Relaxed surfaces of InFAs2Ba2 (P42/mcm)

Miller indices refer to the conventional cell with roughly a = 7.0 Å, c = 6.8 Å. A slab's termination, or an adsorbate's site, needn't be the most stable one. Unless it was free, the lattice is the bulk crystal's, which may come from another functional.

A (100) slab (16 As, 16 Ba, 8 F and 8 In atoms), relaxed in r2SCAN+rVV10:
48
Lattice="7.1296 0 0 0 13.5501 0 0 0 30.0592" pbc="T T F"
F 3.56 8.319 7.879
F 3.56 12.006 7.879
Ba 2.321 10.163 8.873
Ba 4.862 6.956 9.374
Ba 4.862 13.369 9.374
Ba 2.226 3.388 9.755
As 5.824 10.163 9.903
As 1.467 0.171 9.995
As 1.467 6.604 9.995
As 5.469 3.388 10.069
In 0.148 8.49 11.381
In 0.148 11.835 11.381
In 6.996 1.676 11.491
In 6.996 5.099 11.491
As 1.611 10.163 12.841
As 5.664 6.879 12.907
As 5.664 13.446 12.907
As 1.32 3.388 13.006
Ba 5.012 10.163 13.539
Ba 2.142 0.023 13.635
Ba 2.142 6.752 13.635
Ba 4.962 3.388 13.725
F 3.55 1.692 15.043
F 3.55 5.084 15.043
F 3.58 8.467 15.016
F 3.58 11.859 15.016
Ba 2.168 10.163 16.334
Ba 4.988 6.798 16.424
Ba 4.988 13.527 16.424
Ba 2.118 3.388 16.52
As 5.81 10.163 17.053
As 1.465 0.104 17.152
As 5.518 3.388 17.218
As 1.465 6.671 17.152
In 0.134 8.451 18.568
In 0.134 11.874 18.568
In 6.981 1.715 18.678
In 6.981 5.06 18.678
As 1.661 10.163 19.99
As 5.663 6.946 20.064
As 5.663 13.379 20.064
As 1.306 3.388 20.156
Ba 4.904 10.163 20.304
Ba 2.268 0.181 20.685
Ba 2.268 6.594 20.685
Ba 4.809 3.388 21.186
F 3.569 1.544 22.18
F 3.569 5.231 22.18

A (100) slab (8 As, 8 Ba, 4 F and 4 In atoms), relaxed in r2SCAN+rVV10 with the first 8 atoms held:
24
Lattice="6.7751 0 0 0 7.1296 0 0 0 28.6531" pbc="T T F"
As 3.388 1.465 12.929
As 0 5.665 12.929
Ba 0 2.159 13.624
Ba 3.388 4.971 13.624
F 1.694 3.565 15.03
F 5.081 3.565 15.03
Ba 3.388 2.159 16.436
Ba 0 4.971 16.436
F 1.694 3.565 7.819
F 5.081 3.565 7.819
Ba 3.388 2.307 8.96
Ba 0 4.822 8.96
As 0 1.524 10.107
As 3.388 5.605 10.107
In 1.694 0 11.408
In 5.081 0 11.408
As 0 1.481 17.309
As 3.388 5.648 17.309
In 1.694 0 18.742
In 5.081 0 18.742
As 3.388 1.595 20.225
As 0 5.534 20.225
Ba 0 2.26 20.555
Ba 3.388 4.869 20.555

A (211) slab (16 As, 16 Ba, 8 F and 8 In atoms), relaxed in r2SCAN+rVV10 with the first 24 atoms held:
48
Lattice="9.8353 0 0 0.5012 12.1372 0 0 0 25.8973" pbc="T T F"
In 4.001 4.968 10.785
F 4.252 11.037 10.785
Ba 3.603 1.503 10.937
As 3.896 7.639 10.914
Ba 9.067 1.923 11.242
As 9.275 7.993 11.171
As 6.23 3.931 11.842
Ba 6.438 10.001 11.771
As 1.773 4.285 12.099
Ba 2.066 10.421 12.075
F 1.417 0.887 12.227
In 1.668 6.956 12.227
F 8.919 2.874 13.67
In 9.17 8.943 13.67
Ba 8.772 5.478 13.822
As 9.065 11.613 13.798
Ba 4.4 5.897 14.127
As 4.608 11.968 14.056
Ba 1.27 1.839 14.655
As 1.563 7.905 14.727
Ba 6.733 2.258 14.96
As 6.941 8.26 14.984
F 6.586 4.862 15.112
In 6.836 10.93 15.112
In 8.945 1.02 7.991
F 9.153 7.143 7.986
As 8.623 3.552 8.146
As 4.092 4.093 8.322
Ba 9.01 9.643 8.419
Ba 4.403 10.218 8.432
As 1.605 11.777 8.829
Ba 1.199 5.56 8.857
F 6.536 8.829 8.854
As 6.58 0.158 9.108
In 6.259 2.84 9.098
Ba 6.91 6.265 9.258
Ba 3.928 9.633 16.639
In 4.077 0.921 16.799
As 3.757 3.604 16.79
F 4.302 7.069 17.043
Ba 9.639 10.338 17.04
As 9.233 4.121 17.069
Ba 6.435 5.681 17.466
Ba 1.828 6.255 17.479
As 6.745 11.805 17.575
As 1.714 0.209 17.751
In 1.391 2.741 17.906
F 1.684 8.755 17.912

A (110) slab (12 As, 12 Ba, 6 F and 6 In atoms), relaxed in r2SCAN+rVV10:
36
Lattice="6.7751 0 0 0 10.0828 0 0 0 30.0252" pbc="T T F"
As 0 0 7.835
Ba 3.388 5.041 8.217
In 1.764 0 9.722
In 5.011 0 9.722
F 1.481 5.041 9.703
F 5.294 5.041 9.703
As 3.388 2.158 10.121
As 3.388 7.925 10.121
Ba 0 2.892 10.316
Ba 0 7.191 10.316
As 0 0 11.987
Ba 3.388 5.041 11.992
Ba 3.388 0 12.943
As 0 5.041 12.944
F 1.744 0 15.013
F 5.031 0 15.013
Ba 0 1.92 15.013
As 3.388 2.989 15.013
In 1.694 5.041 15.013
In 5.081 5.041 15.013
As 3.388 7.093 15.013
Ba 0 8.162 15.013
Ba 3.388 0 17.082
As 0 5.041 17.081
As 0 0 18.038
Ba 3.388 5.041 18.033
Ba 0 2.892 19.71
Ba 0 7.191 19.71
As 3.388 2.158 19.904
As 3.388 7.925 19.904
In 1.764 0 20.303
In 5.011 0 20.303
F 1.481 5.041 20.322
F 5.294 5.041 20.322
Ba 3.388 5.041 21.808
As 0 0 22.19

A (101) slab (12 As, 12 Ba, 6 F and 6 In atoms), relaxed in r2SCAN+rVV10:
36
Lattice="7.1296 0 0 0 9.8353 0 0 0 28.5966" pbc="T T F"
As 1.29 3.731 7.991
In 0.351 6.018 8.108
As 1.095 8.472 8.074
F 3.77 1.122 8.174
Ba 4.556 8.611 8.206
Ba 5.096 3.252 8.549
Ba 1.961 1.345 10.072
As 5.547 6.12 10.209
In 7.126 8.279 10.497
F 3.574 3.334 10.662
As 5.587 0.633 10.876
Ba 2.028 5.395 11.063
As 1.434 8.249 12.755
Ba 4.917 3.346 12.867
In 0.029 0.658 13.029
F 3.597 5.563 13.162
Ba 4.923 7.799 13.212
As 1.433 2.906 13.31
As 5.696 0.759 15.287
Ba 2.207 5.701 15.384
F 3.532 7.937 15.435
In 7.101 3.007 15.567
Ba 2.213 0.319 15.73
As 5.696 5.251 15.841
Ba 5.101 8.105 17.534
As 1.543 3.031 17.72
F 3.555 0.331 17.935
In 0.004 5.221 18.1
As 1.583 7.379 18.388
Ba 5.168 2.32 18.525
Ba 2.033 0.412 20.048
F 3.36 2.543 20.423
Ba 2.573 4.889 20.391
As 6.035 5.027 20.522
In 6.778 7.482 20.489
As 5.839 9.769 20.606
